Relaxed point defects in Ba2Cs2Zn3P4 (P-3m1)

Each is one defect in a periodic cell, named by the atoms that it adds and removes. Nearby atoms may have rearranged, and its site needn't be the most stable one. Unless it was free, the lattice is the bulk crystal's, which may come from another functional.

One P vacancy (Ba12Cs12P23Zn18, charge +3), relaxed in r2SCAN:
65
Lattice="0 0 10.1856 12.826 7.4051 0 0 14.8102 0" pbc="T T T"
Ba 8.539 7.293 0.011
Ba 2.229 11.171 0.025
Ba 8.622 14.774 0.105
P 6.343 6.145 2.228
P 2.081 6.198 2.213
P 4.304 9.857 2.194
P 12.76 9.916 2.213
P 2.11 13.662 2.228
P 10.715 20.971 2.191
P 4.279 2.471 2.288
Zn 4.226 5.08 2.345
Zn 2.393 8.507 2.347
Zn 6.229 8.52 2.339
Zn 10.917 8.487 2.346
P 8.476 9.746 2.273
P 0.066 10.001 2.275
Zn 0.002 12.564 2.341
P 6.452 13.606 2.301
P 8.536 17.221 2.303
Zn 1.962 1.208 2.357
Zn 7.937 11.957 2.411
Zn 6.458 16.016 2.411
Zn 10.711 16.767 2.414
Cs 8.542 7.186 4.976
Cs 2.325 11.226 4.973
Cs 0.053 0.031 5.078
Cs 2.039 3.763 5.057
Cs 4.28 7.355 5.072
Cs 8.617 14.773 5.087
Cs 0.056 7.628 5.223
Cs 10.516 10.947 5.215
Cs 4.279 14.902 5.167
Cs 6.338 18.461 5.166
Cs 6.427 10.983 5.287
Cs 10.805 18.565 5.288
Zn 0.035 2.302 7.82
Zn 2.317 6.237 7.826
Zn 6.281 6.189 7.79
Zn 10.903 6.32 7.786
Zn 4.248 9.632 7.792
Zn 2.066 13.68 7.797
P 2.139 1.25 7.94
P 4.264 4.927 7.931
P 2.155 8.62 7.943
P 6.38 8.552 7.9
P 10.716 8.631 7.927
P 0.065 12.416 7.899
P 4.285 12.37 7.91
P 12.785 12.36 7.947
Zn 10.611 13.621 7.867
Zn 6.574 13.678 7.871
Zn 8.547 17.121 7.87
P 8.526 19.721 7.907
P 8.57 12.41 8.005
P 10.636 15.992 8.009
P 6.495 16.003 8.082
Ba 6.397 10.99 9.93
Ba 10.783 18.587 9.929
Ba 0.095 7.561 10.043
Ba 10.587 10.941 10.035
Ba 2.106 3.722 10.169
Ba 6.377 3.703 10.159
Ba 4.297 7.358 10.162
Ba 0.049 14.823 10.156
Ba 4.258 14.843 10.16

One Cs vacancy (Ba12Cs11P24Zn18, charge -1), loosely relaxed in r2SCAN:
65
Lattice="0 0 10.1856 12.826 7.4051 0 0 14.8102 0" pbc="T T T"
Ba 2.131 11.118 0.007
P 2.169 6.179 2.234
P 6.388 6.191 2.233
P 10.695 6.187 2.197
P 4.273 9.84 2.234
P 12.82 9.86 2.201
P 2.125 13.593 2.214
P 6.436 13.597 2.231
P 10.659 13.585 2.232
P 8.559 17.25 2.236
P 4.285 2.473 2.268
P 0.003 9.86 2.265
P 8.547 9.882 2.258
Zn 1.912 1.115 2.4
Zn 4.275 5.079 2.358
Zn 10.884 8.527 2.38
Zn 2.259 8.564 2.356
Zn 6.281 8.562 2.351
Zn 8.547 12.49 2.352
Zn 6.54 15.975 2.358
Zn 10.557 15.965 2.353
Zn 12.822 20.031 2.395
Cs 2.072 3.599 5.084
Cs 6.402 3.697 5.09
Cs 4.275 7.406 5.086
Cs 8.667 7.403 5.082
Cs 10.753 11.006 5.081
Cs 6.412 11.107 5.087
Cs 2.071 11.211 5.087
Cs 4.156 14.809 5.085
Cs 8.553 14.812 5.084
Cs 12.824 14.816 5.088
Cs 10.741 18.622 5.078
Zn 0.009 2.201 7.757
Zn 2.262 6.246 7.816
Zn 6.29 6.242 7.821
Zn 4.274 9.73 7.816
Zn 1.947 13.686 7.788
Zn 6.549 13.655 7.82
Zn 10.56 13.65 7.819
Zn 8.55 17.133 7.818
Zn 10.938 21.118 7.768
P 4.267 4.971 7.936
P 2.167 8.627 7.939
P 6.387 8.623 7.94
P 4.272 12.338 7.91
P 8.549 12.369 7.936
P 12.814 12.356 7.905
P 6.434 16.024 7.939
P 10.662 16.036 7.941
P 8.533 19.733 7.905
P 10.71 8.63 7.951
P 0.009 12.358 7.968
P 2.13 16.03 7.971
Ba 0 0.004 10.18
Ba 2.125 3.689 10.172
Ba 6.415 3.704 10.182
Ba -0.001 7.404 10.18
Ba 4.273 7.404 10.178
Ba 8.568 7.402 10.169
Ba 6.411 11.109 10.177
Ba 10.699 11.097 10.171
Ba 4.265 14.811 10.182
Ba 8.552 14.813 10.179
Ba 10.699 18.532 10.18

One Ba vacancy (Ba11Cs12P24Zn18, charge -2), relaxed in r2SCAN:
65
Lattice="0 0 10.1856 12.826 7.4051 0 0 14.8102 0" pbc="T T T"
Ba 2.11 11.132 0.046
Ba 4.24 14.822 0.026
Zn 1.502 0.908 2.102
Zn 11.166 8.372 2.132
Zn 12.802 20.52 2.079
P 4.4 2.543 2.242
P 2.207 6.112 2.224
P 6.417 6.246 2.223
P 10.622 6.181 2.246
P -0.001 9.713 2.243
P 4.21 9.823 2.239
P 8.45 9.928 2.224
P 10.619 13.526 2.224
P 6.419 13.65 2.231
P 8.627 17.234 2.23
Zn 4.34 5.053 2.334
Zn 2.204 8.502 2.332
Zn 6.28 8.619 2.333
P 12.792 9.935 2.261
Zn 8.494 12.452 2.327
P 2.158 13.578 2.267
Zn 10.612 15.916 2.338
Zn 6.553 16.041 2.333
Cs 2.111 3.649 5.095
Cs 6.407 3.702 5.084
Cs 4.269 7.4 5.082
Cs 8.597 7.393 5.101
Cs 2.105 11.139 5.059
Cs 6.407 11.109 5.085
Cs 10.719 11.068 5.1
Cs 0 14.807 5.086
Cs 4.238 14.825 5.069
Cs 8.549 14.814 5.082
Cs 12.823 14.81 5.086
Cs 10.715 18.57 5.09
Zn 6.266 6.174 7.848
Zn 2.206 6.305 7.84
Zn 4.319 9.762 7.848
Zn 6.536 13.596 7.839
Zn 10.615 13.704 7.848
Zn 8.475 17.163 7.847
P 8.407 4.859 7.932
P 4.191 4.986 7.942
P 6.4 8.569 7.937
P 10.676 8.642 7.919
P 0.056 12.28 7.916
P 4.348 12.295 7.945
P 8.604 12.39 7.936
P 12.821 12.5 7.93
P 2.211 16.024 7.913
P 10.607 16.096 7.942
P 2.195 8.693 7.952
Zn 1.73 13.808 8.013
P 6.405 15.966 7.951
Zn 0.034 1.697 8.087
Zn 11.391 21.338 8.105
Ba 8.582 7.396 10.148
Ba 10.717 11.083 10.148
Ba 2.11 3.659 10.159
Ba 6.409 3.704 10.184
Ba 4.273 7.405 10.182
Ba 6.405 11.105 10.175
Ba 8.554 14.814 10.181
Ba 12.82 14.81 10.178
Ba 10.715 18.552 10.179

One Zn vacancy (Ba12Cs12P24Zn17, charge -2), relaxed in r2SCAN:
65
Lattice="0 0 10.1856 12.826 7.4051 0 0 14.8102 0" pbc="T T T"
Ba 8.549 7.315 0.016
Ba 4.282 7.355 0.011
Ba 2.216 11.155 0.026
Ba 0.051 14.829 0.015
Ba 8.425 14.889 0.302
Ba 6.49 18.395 0.342
Ba 4.422 14.799 0.35
P 2.066 6.263 2.195
P 4.295 9.832 2.203
P 12.716 9.888 2.197
P 6.517 13.257 2.197
P 10.708 13.569 2.209
P 8.872 17.344 2.193
P 10.733 20.986 2.205
P 3.995 2.633 2.3
P 6.294 6.178 2.288
Zn 10.784 8.549 2.325
Zn 2.26 8.604 2.319
P 8.597 9.764 2.269
P 0.115 9.897 2.268
Zn 8.597 12.308 2.328
P 2.078 13.674 2.296
Zn 10.743 16.029 2.333
Zn 1.914 1.307 2.361
Zn 4.092 5.09 2.363
Zn 6.288 8.562 2.359
Zn 12.824 19.89 2.362
Cs 8.347 14.931 4.829
Cs 4.431 14.807 4.912
Cs 6.513 18.391 4.887
Cs 0.005 0.038 5.08
Cs 8.56 7.342 5.1
Cs 4.248 7.391 5.078
Cs 2.193 11.13 5.097
Cs 6.417 11.068 5.114
Cs 10.679 11.147 5.091
Cs 12.789 14.781 5.083
Cs 10.736 18.513 5.13
Cs 2.1 3.72 5.157
Zn 0.009 2.303 7.837
Zn 6.296 6.125 7.843
Zn 2.312 6.265 7.828
Zn 4.285 9.66 7.836
Zn 2.122 13.696 7.847
Zn 10.322 13.781 7.813
Zn 10.894 21.088 7.838
P 2.144 1.242 7.937
P 4.27 4.919 7.926
P 6.382 8.54 7.938
P 2.157 8.637 7.943
P 10.71 8.622 7.948
P 0.07 12.417 7.926
P 4.282 12.393 7.94
P 8.475 12.411 7.891
P 12.807 12.351 7.904
Zn 6.549 13.759 7.878
P 10.587 16.064 7.891
Zn 8.455 17.079 7.876
P 8.495 19.703 7.939
P 6.351 16.076 8.05
Ba 2.124 3.707 10.099
Ba 6.455 11.05 10.106
Ba 10.661 11.151 10.123
Ba 12.774 14.814 10.113
Ba 10.752 18.5 10.096

One Zn vacancy (Ba12Cs12P24Zn17, charge -1, atomic moments summing to 0.5 μB), loosely relaxed in r2SCAN:
65
Lattice="0 0 10.1856 12.826 7.4051 0 0 14.8102 0" pbc="T T T"
Ba 4.276 7.364 0.006
Ba 2.225 11.152 0.015
Ba 0.051 14.838 0.005
Ba 8.434 14.881 0.233
Ba 4.399 14.805 0.331
Ba 6.401 18.42 0.256
P 2.065 6.263 2.202
P 4.298 9.824 2.211
P 12.672 9.85 2.214
P 6.549 13.317 2.197
P 10.698 13.61 2.22
P 10.716 20.934 2.19
P 3.995 2.63 2.294
P 6.305 6.153 2.276
Zn 10.737 8.524 2.32
Zn 2.259 8.6 2.327
P 8.581 9.762 2.266
P 0.126 9.908 2.259
Zn 8.605 12.321 2.33
P 2.071 13.68 2.293
Zn 10.811 16.057 2.338
P 8.907 17.334 2.251
Zn 1.914 1.315 2.37
Zn 4.095 5.091 2.359
Zn 6.29 8.545 2.352
Zn 0.004 12.486 2.359
Cs 4.415 14.805 4.912
Cs 8.349 14.905 4.899
Cs 6.456 18.398 4.937
Cs 0.013 0.036 5.083
Cs 8.551 7.347 5.107
Cs 4.251 7.382 5.078
Cs 2.207 11.136 5.091
Cs 6.423 11.068 5.115
Cs 10.668 11.147 5.11
Cs 12.807 14.779 5.104
Cs 2.122 3.713 5.161
Cs 10.786 18.503 5.19
Zn 0.02 2.316 7.83
Zn 2.297 6.242 7.833
Zn 4.284 9.658 7.826
Zn 2.125 13.693 7.85
Zn 10.32 13.789 7.815
Zn 10.886 21.093 7.832
P 4.277 4.917 7.948
Zn 6.292 6.137 7.85
P 6.385 8.55 7.929
P 2.16 8.625 7.938
P 10.719 8.63 7.94
P 12.814 12.344 7.897
P 0.069 12.424 7.932
P 4.286 12.39 7.932
P 8.475 12.424 7.928
Zn 6.513 13.735 7.878
P 10.593 16.067 7.905
Zn 8.463 17.098 7.863
P 8.501 19.699 7.938
P 2.147 16.045 7.952
P 6.364 16.067 8.045
Ba 10.812 18.501 10.03
Ba 2.104 3.721 10.119
Ba 6.442 11.049 10.123
Ba 10.644 11.139 10.093
Ba 12.8 14.807 10.09
Ba 8.53 7.334 10.166

One interstitial P atom (Ba12Cs12P25Zn18, charge +1), loosely relaxed in r2SCAN:
67
Lattice="0 0 10.1856 12.826 7.4051 0 0 14.8102 0" pbc="T T T"
Ba 4.296 14.68 0.001
Ba 2.228 11.106 0.07
Ba 10.73 11.188 0.08
Ba 0.057 14.841 0.129
P 7.796 19.307 1.491
P 4.229 2.443 2.226
P 0.03 2.476 2.223
P 2.198 6.15 2.229
P 4.451 9.704 2.219
P 2.164 13.597 2.221
P 6.427 13.648 2.232
P 10.635 13.819 2.217
Zn 2.072 1.196 2.328
Zn 4.241 4.923 2.335
Zn 2.425 8.483 2.339
P 8.644 9.812 2.257
P 0.009 9.972 2.258
Zn 8.561 12.7 2.338
Zn 6.385 16.033 2.342
P 10.819 21.047 2.316
P 6.406 5.976 2.352
Zn 6.524 8.495 2.378
Zn 10.816 8.597 2.361
Zn 0.039 12.467 2.362
Zn 10.626 16.218 2.383
P 8.386 17.369 2.36
Cs 0.162 14.901 4.981
Cs 6.161 3.557 5.124
Cs 2.029 3.749 5.065
Cs 4.314 7.424 5.084
Cs 2.165 11.059 5.102
Cs 6.49 11.057 5.067
Cs 10.653 11.15 5.103
Cs 4.261 14.701 5.067
Cs 8.587 14.837 5.088
Cs 12.821 14.904 5.071
Cs 8.651 7.329 5.168
Cs 10.681 18.636 5.173
P 8.287 4.787 7.739
P 4.083 5.067 7.747
Zn 6.235 6.173 7.724
Zn 8.465 17.126 7.722
Zn 11.369 21.372 7.743
Zn 0.074 2.342 7.847
Zn 2.141 6.35 7.793
Zn 6.567 13.488 7.795
Zn 2.067 13.706 7.846
P 6.432 15.814 7.751
P 6.415 8.556 7.942
P 10.781 8.727 7.912
Zn 4.325 9.72 7.85
P 4.34 12.265 7.918
P 0.126 12.376 7.911
P 12.79 12.435 7.918
Zn 10.583 13.688 7.851
P 10.614 16.086 7.941
P 2.192 1.268 8.027
P 2.183 8.695 8.029
P 8.621 12.352 8.033
Ba 5.85 3.383 9.579
Ba 8.615 7.214 10.033
Ba 10.561 18.665 10.034
Ba 4.356 7.313 10.136
Ba 8.512 14.931 10.131
Ba 2.032 3.79 10.184
Ba 6.528 11.03 10.173
Ba 12.819 14.948 10.164

One interstitial P atom (Ba12Cs12P25Zn18, charge +3), relaxed in r2SCAN:
67
Lattice="0 0 10.1856 12.826 7.4051 0 0 14.8102 0" pbc="T T T"
Ba 0.005 7.365 0.008
Ba 2.137 11.065 0.01
Ba 6.387 11.131 0.009
Ba 10.652 11.134 0.013
Ba 4.209 14.781 0.002
P 6.593 6.028 2.159
P 10.452 6.035 2.159
P 8.512 17.497 2.16
P 4.249 2.457 2.278
P 2.298 6.091 2.26
P 4.394 9.708 2.265
P 12.642 9.715 2.261
P 8.521 9.849 2.272
P 1.907 13.492 2.259
P 6.425 13.754 2.261
P 10.607 13.76 2.27
P 12.792 17.261 2.27
Zn 4.339 4.887 2.368
Zn 2.387 8.453 2.384
Zn 6.462 8.545 2.371
Zn 10.571 8.548 2.364
Zn 8.514 12.661 2.389
Zn 1.79 15.842 2.375
Zn 6.397 16.126 2.368
Zn 10.63 16.133 2.368
Zn 12.684 19.691 2.357
P 8.505 4.911 2.821
Cs 2.048 3.648 5.097
Cs 0.022 7.382 5.116
Cs 4.292 7.358 5.102
Cs 2.14 11.043 5.112
Cs 6.401 11.139 5.114
Cs 10.633 11.141 5.112
Cs 4.185 14.767 5.102
Cs 8.518 14.846 5.105
Cs 12.754 22.171 5.107
Cs 8.522 7.53 5.253
Cs 6.234 18.408 5.261
Cs 10.776 18.427 5.254
Zn 2.221 6.235 7.844
Zn 6.207 6.254 7.798
Zn 4.229 9.72 7.842
Zn 12.815 9.729 7.844
Zn 6.512 13.612 7.842
Zn 8.518 17.051 7.785
Zn 10.856 21.075 7.782
P 8.515 4.915 7.885
P 4.204 4.959 7.919
P 6.326 8.635 7.925
P 10.717 8.637 7.916
P 4.239 12.326 7.947
P 12.789 12.319 7.946
P 0.012 12.362 7.916
Zn 2.009 13.634 7.852
Zn 10.531 13.612 7.855
P 6.394 15.97 7.92
P 10.643 15.973 7.924
P 2.145 8.597 8.027
P 8.518 12.363 8.031
P 2.071 16.004 8.038
Ba 6.279 3.624 9.915
Ba 8.524 7.504 9.906
Ba 10.762 18.44 9.903
Ba 2.081 3.659 10.181
Ba 4.304 7.349 10.164
Ba 8.517 14.857 10.162
Ba 12.735 22.16 10.159

One interstitial P atom (Ba12Cs12P25Zn18, charge -1), relaxed in r2SCAN:
67
Lattice="0 0 10.1856 12.826 7.4051 0 0 14.8102 0" pbc="T T T"
Ba 8.499 7.398 0.035
Ba 4.234 14.495 0.039
Ba 8.58 14.665 0.007
Ba 10.772 11.064 0.095
Ba 10.557 18.466 0.065
Ba 12.736 22.147 0.057
Ba 6.247 3.606 0.233
Ba 2.227 3.656 0.299
P 6.338 6.509 2.108
P 8.502 17.041 2.148
P 2.061 6.381 2.223
P 4.214 9.98 2.195
P 6.504 13.331 2.213
P 1.931 13.364 2.188
P 4.188 16.586 2.162
Zn 2.211 8.691 2.345
Zn 6.264 8.786 2.323
P 8.589 9.896 2.289
P 10.71 13.535 2.28
Zn 6.539 15.64 2.297
P 12.728 17.264 2.292
Zn 4.21 5.598 2.42
P 10.565 6.111 2.377
Zn 10.739 8.476 2.441
P 12.821 9.683 2.356
Zn 8.624 12.377 2.371
Zn 1.907 15.665 2.399
Zn 10.561 15.899 2.363
Zn 12.647 19.765 2.378
P 4.8 3.533 3.174
Cs 7.629 4.464 4.483
Cs 2.266 11.231 4.983
Cs 6.271 11.222 5.015
Cs 1.981 3.777 5.056
Cs 0.012 7.339 5.089
Cs 10.804 11.149 5.079
Cs 8.475 14.847 5.099
Cs 4.314 7.283 5.17
Cs 12.803 22.124 5.151
Cs 8.542 7.958 5.38
Cs 11.097 18.257 5.401
Cs 4.371 15.567 5.5
Zn 4.219 9.713 7.745
P 2.115 8.576 7.82
P 4.233 12.276 7.847
P 8.574 12.287 7.838
Zn 6.596 13.62 7.828
Zn 10.563 13.586 7.824
Zn 0.025 2.309 7.922
Zn 6.246 6.107 7.91
Zn 2.253 6.167 7.886
Zn 10.757 6.228 7.878
P 6.307 8.55 7.93
Zn 1.946 13.639 7.861
Zn 8.459 17.112 7.915
P 0.012 4.881 7.999
P 10.72 8.615 8.014
P 10.599 15.971 7.984
P 8.498 19.708 8.02
P 12.765 19.764 8.008
P 4.215 4.889 8.115
P 2.081 15.996 8.101
P 6.426 15.951 8.169
Ba 6.469 11.026 10.047
Ba 4.21 7.515 10.132
Ba 2.03 11.037 10.108
Ba 12.799 14.821 10.14

One interstitial Cs atom (Ba12Cs13P24Zn18, charge +1), relaxed in r2SCAN:
67
Lattice="0 0 10.1856 12.826 7.4051 0 0 14.8102 0" pbc="T T T"
Ba 2.106 3.699 0
P 2.167 6.255 2.118
P 6.344 6.259 2.111
P 12.743 9.763 2.122
P 2.013 13.557 2.138
P 6.498 13.551 2.131
P 8.593 17.165 2.111
P 8.531 9.857 2.247
P 12.809 17.263 2.248
Zn 1.944 1.121 2.309
Zn 4.256 5.116 2.3
P 4.256 9.903 2.334
P 10.71 13.535 2.331
Zn 6.549 15.935 2.308
P 4.268 17.269 2.294
P 10.629 20.938 2.325
Zn 10.739 8.506 2.351
Zn 2.249 8.619 2.359
Zn 6.249 8.612 2.354
Zn 8.591 12.45 2.361
Zn 10.583 15.906 2.351
Zn 12.748 19.857 2.356
Cs 7.213 18.965 4.526
Cs 1.34 4.133 4.552
Cs 4.256 13.97 4.582
Cs 0.047 0.03 5.079
Cs 4.255 7.289 5.079
Cs 8.458 14.842 5.078
Cs 8.569 7.593 5.194
Cs 2.009 10.989 5.158
Cs 6.503 10.992 5.157
Cs 10.484 11.034 5.181
Cs 12.773 14.977 5.179
Cs 10.869 18.43 5.194
Cs 4.284 2.518 6.027
Zn 2.242 6.234 7.834
Zn 6.284 6.232 7.826
Zn 4.253 9.715 7.776
Zn 12.821 9.731 7.821
Zn 2.015 13.637 7.818
Zn 6.518 13.634 7.826
Zn 10.542 13.631 7.778
Zn 8.537 17.132 7.823
Zn 10.816 21.05 7.783
P 8.539 4.93 7.889
P 2.143 8.613 7.899
P 6.362 8.614 7.903
P 10.711 8.613 7.912
P 4.254 12.323 7.889
P 12.8 12.333 7.889
P 8.527 12.358 7.9
P 10.637 16.009 7.911
P 12.819 19.771 7.906
P 4.258 5.024 8.113
P 2.056 15.994 8.071
P 6.47 15.988 8.077
Ba 8.524 7.399 10.158
Ba 4.253 7.497 10.168
Ba 2.11 11.099 10.162
Ba 6.406 11.097 10.155
Ba 10.67 11.083 10.163
Ba 8.606 14.742 10.165
Ba 4.259 14.78 10.182
Ba 12.815 14.805 10.158
Ba 6.411 18.508 10.177
Ba 10.672 18.486 10.16
Ba 12.737 22.155 10.166

One interstitial Ba atom (Ba13Cs12P24Zn18, charge +2), loosely relaxed in r2SCAN:
67
Lattice="0 0 10.1856 12.826 7.4051 0 0 14.8102 0" pbc="T T T"
Ba 2.125 3.707 0.008
Ba 0.01 7.389 0.006
Ba 4.228 7.432 -0.001
Ba 2.156 11.106 0.007
Ba 6.406 11.119 0.009
Ba 10.698 11.12 0.008
Ba 0.05 14.836 0.001
Ba 4.274 14.794 0.006
P 6.369 6.194 2.129
P 8.552 17.228 2.137
P 10.73 21.001 2.139
P 10.666 13.63 2.249
P 2.197 6.17 2.256
Zn 6.344 8.58 2.345
Zn 10.748 8.584 2.348
P 4.31 9.822 2.253
P 12.793 9.818 2.251
P 0.003 9.874 2.261
P 8.556 9.87 2.262
P 2.076 13.569 2.251
P 6.444 13.626 2.253
Zn 10.606 16.012 2.344
P 4.278 17.277 2.263
Zn 12.812 19.824 2.349
Zn 4.285 5.021 2.35
Zn 2.298 8.547 2.378
Zn 8.553 12.535 2.375
Zn 1.964 15.941 2.371
Zn 6.49 16.012 2.35
Ba 8.534 4.933 3.81
Cs 1.953 3.745 4.985
Cs 0.049 7.244 5.002
Cs 2.305 11.142 5.003
Cs 6.291 11.233 4.995
Cs 10.812 11.238 4.996
Cs 4.221 14.624 4.986
Cs 4.327 7.378 5.082
Cs 8.556 14.86 5.082
Cs 12.791 22.193 5.078
Cs 8.552 8.267 5.597
Cs 5.635 18.061 5.607
Cs 11.424 18.087 5.586
P 8.538 4.935 7.612
Zn 0.065 2.356 7.818
Zn 2.214 6.285 7.817
Zn 6.23 6.275 7.793
Zn 4.219 9.757 7.815
Zn 6.552 13.578 7.816
Zn 10.563 13.581 7.815
Zn 2.075 13.686 7.816
Zn 8.551 17.059 7.785
Zn 10.908 21.106 7.783
P 2.17 1.252 7.879
P 2.111 8.655 7.869
P 4.275 12.339 7.917
P 8.554 12.307 7.868
P 12.825 12.341 7.917
P 4.21 5.027 8.033
P 6.31 8.649 8.038
P 10.802 8.653 8.023
P 0.069 12.428 8.019
P 6.462 15.938 8.028
P 10.645 15.949 8.031
Ba 8.555 7.441 10.066
Ba 6.373 18.486 10.069
Ba 10.721 18.496 10.063
Ba 8.553 14.755 10.184

One interstitial Zn atom (Ba12Cs12P24Zn19, charge +2), relaxed in r2SCAN:
67
Lattice="0 0 10.1856 12.826 7.4051 0 0 14.8102 0" pbc="T T T"
Ba 1.995 3.782 0.239
Ba 6.547 3.779 0.229
Ba 4.272 14.651 0.233
P 10.701 6.178 2.11
P 4.275 9.851 2.119
P 10.665 13.588 2.113
P 2.154 6.235 2.226
P 6.392 6.239 2.217
P 12.774 9.815 2.232
P 0 9.869 2.201
P 8.55 9.876 2.2
P 2.056 13.562 2.224
P 6.475 13.558 2.221
P 8.595 17.228 2.221
P 4.285 17.281 2.249
Zn 10.767 8.545 2.293
Zn 2.263 8.601 2.293
Zn 6.279 8.598 2.29
Zn 8.575 12.476 2.292
Zn 6.596 15.935 2.349
Zn 10.577 15.951 2.289
Zn 12.783 19.861 2.293
Zn 1.946 1.125 2.356
Zn 4.273 5.158 2.355
Cs 2.009 3.778 4.916
Cs 4.279 14.635 4.91
Cs 6.591 18.614 4.892
Cs 2.153 11.065 5.047
Cs 10.668 11.145 5.038
Cs 8.516 14.828 5.047
Cs 12.786 14.815 5.041
Cs 4.277 7.367 5.052
Cs 8.598 7.442 5.069
Cs 6.417 11.058 5.057
Cs 0.029 14.824 5.05
Cs 10.756 18.527 5.076
Zn 0.1 2.448 7.783
Zn 2.207 6.106 7.781
Zn 6.343 6.097 7.785
Zn 10.987 6.345 7.771
Zn 4.273 9.56 7.778
Zn 2.175 13.674 7.782
Zn 6.387 13.671 7.779
Zn 10.435 13.722 7.773
Zn 4.279 17.278 7.809
Zn 8.453 17.255 7.787
P 2.233 1.292 7.912
P 4.269 4.823 7.906
P 0.02 4.924 7.875
P 8.513 4.919 7.879
P 2.168 8.497 7.884
P 6.374 8.495 7.89
P 10.838 8.682 7.888
P 4.272 12.364 7.874
P 8.444 12.448 7.888
P 0.112 12.456 7.89
P 6.313 16.098 7.901
P 10.542 16.078 7.891
Ba 4.271 7.346 10.142
Ba 8.578 7.426 10.101
Ba 2.131 11.059 10.098
Ba 6.414 11.058 10.1
Ba 10.645 11.123 10.099
Ba 8.494 14.845 10.139
Ba 12.789 14.84 10.1
Ba 10.719 18.528 10.1
Ba 0.054 0.035 10.152

P in place of one Cs atom (Ba12Cs11P25Zn18, charge +2), relaxed in r2SCAN:
66
Lattice="0 0 10.1856 12.826 7.4051 0 0 14.8102 0" pbc="T T T"
Ba 8.602 7.436 0.046
Ba 4.273 7.501 0.008
Ba 8.473 14.792 0.007
Ba 12.774 14.837 0.05
Ba 10.683 18.52 0.042
Ba 2.14 3.777 0.054
Ba 6.416 3.789 0.079
Ba 10.708 11.109 0.071
P 2.356 13.475 2.132
P 6.193 13.489 2.146
P 4.257 10.167 2.155
P 0.184 2.349 2.313
P 4.276 2.513 2.284
P 2.191 6.406 2.292
P 6.352 6.42 2.283
P 0.036 9.914 2.308
P 8.5 9.919 2.294
P 10.451 13.529 2.332
P 8.374 17.162 2.322
P 10.919 20.927 2.321
Zn 4.273 5.28 2.415
Zn 11.083 8.443 2.442
Zn 2.168 8.785 2.396
Zn 6.352 8.8 2.384
Zn 0.143 12.328 2.407
Zn 8.387 12.334 2.404
Zn 10.306 15.86 2.443
Zn 2.269 15.988 2.425
Zn 6.283 15.988 2.414
P 4.256 12.398 2.837
Cs 8.603 7.343 5.084
Cs 4.282 7.459 5.125
Cs 0.279 14.81 5.133
Cs 8.295 14.817 5.143
Cs 12.756 14.764 5.098
Cs 10.66 18.474 5.15
Cs 2.268 3.612 5.234
Cs 10.672 11.052 5.17
Cs 2.074 11.127 5.269
Cs 6.451 11.145 5.265
Cs 6.186 18.356 5.286
Zn 10.828 6.302 7.844
Zn 4.277 9.657 7.819
Zn 6.513 13.747 7.812
Zn 2.068 13.751 7.801
Zn 2.253 6.253 7.862
Zn 6.301 6.253 7.869
P 2.145 8.61 7.919
P 6.409 8.616 7.928
Zn 12.804 9.781 7.907
P 4.269 12.418 7.924
P 8.562 12.451 7.929
Zn 10.562 13.704 7.86
Zn 8.574 17.194 7.913
P 12.821 19.86 7.916
P 2.082 1.329 8.019
P 8.548 4.97 7.982
P 12.809 12.377 7.983
P 6.481 16.126 8.036
P 4.272 5.022 8.08
P 10.723 8.653 8.068
P 10.654 16.062 8.083
Ba 2.038 11.087 9.907
Ba 6.498 11.093 9.91
Ba 4.275 15.01 9.924
Ba 0.093 14.792 10.18

P in place of one Cs atom (Ba12Cs11P25Zn18, charge -2), loosely relaxed in r2SCAN:
66
Lattice="0 0 10.1856 12.826 7.4051 0 0 14.8102 0" pbc="T T T"
Ba 10.665 11.144 0.036
Ba 4.198 14.779 0.013
Ba 12.748 22.08 0.023
Ba 2.087 3.745 0.072
Ba 2.053 11.167 0.131
Ba 10.633 18.603 0.067
P 4.229 9.773 2.101
P 12.76 9.888 2.111
P 6.416 6.165 2.203
P 8.489 9.87 2.236
P 10.568 13.537 2.244
P 2.098 13.741 2.229
P 12.787 17.052 2.178
P 8.545 17.215 2.157
Zn 1.931 1.24 2.346
P 4.264 2.492 2.302
P 2.186 6.108 2.318
P 10.646 6.314 2.334
Zn 2.173 8.464 2.275
Zn 6.295 8.525 2.285
P 6.385 13.573 2.267
Zn 10.569 15.908 2.308
Zn 6.504 15.955 2.334
Zn 4.302 5.056 2.389
Zn 10.754 8.629 2.352
Zn 8.474 12.45 2.356
Zn 12.809 20.949 3.174
Cs 2.271 10.915 4.929
Cs 10.792 10.999 5.043
Cs 12.781 14.689 4.994
Cs 4.147 14.767 5.027
Cs 4.279 7.433 5.064
Cs 6.447 11.017 5.117
Cs 8.52 14.875 5.077
Cs 6.419 18.481 5.058
Cs 2.11 3.433 5.168
Cs 8.747 7.343 5.246
Cs 10.76 18.589 5.152
P 0.588 13.588 5.647
Zn 12.075 7.348 7.018
P 0.081 12.529 7.695
Zn 2.147 13.727 7.671
P 4.149 4.969 7.847
Zn 6.213 6.133 7.821
Zn 2.201 6.281 7.789
Zn 6.482 13.606 7.795
Zn 10.504 13.675 7.798
Zn 0.068 2.488 7.921
Zn 4.221 9.715 7.854
P 4.279 12.312 7.901
P 8.526 12.365 7.875
P 12.814 12.407 7.88
P 6.352 15.946 7.938
Zn 8.419 17.135 7.855
P 6.338 8.557 7.959
P 2.109 8.661 7.989
P 10.781 8.875 7.989
P 10.576 16.067 7.989
P 8.303 19.6 7.963
P 2.1 1.293 8.231
Ba 8.61 7.331 10.013
Ba 6.258 3.623 10.134
Ba 6.388 11.066 10.142
Ba 12.768 14.785 10.11
Ba 4.241 7.332 10.166
Ba 8.483 14.771 10.167
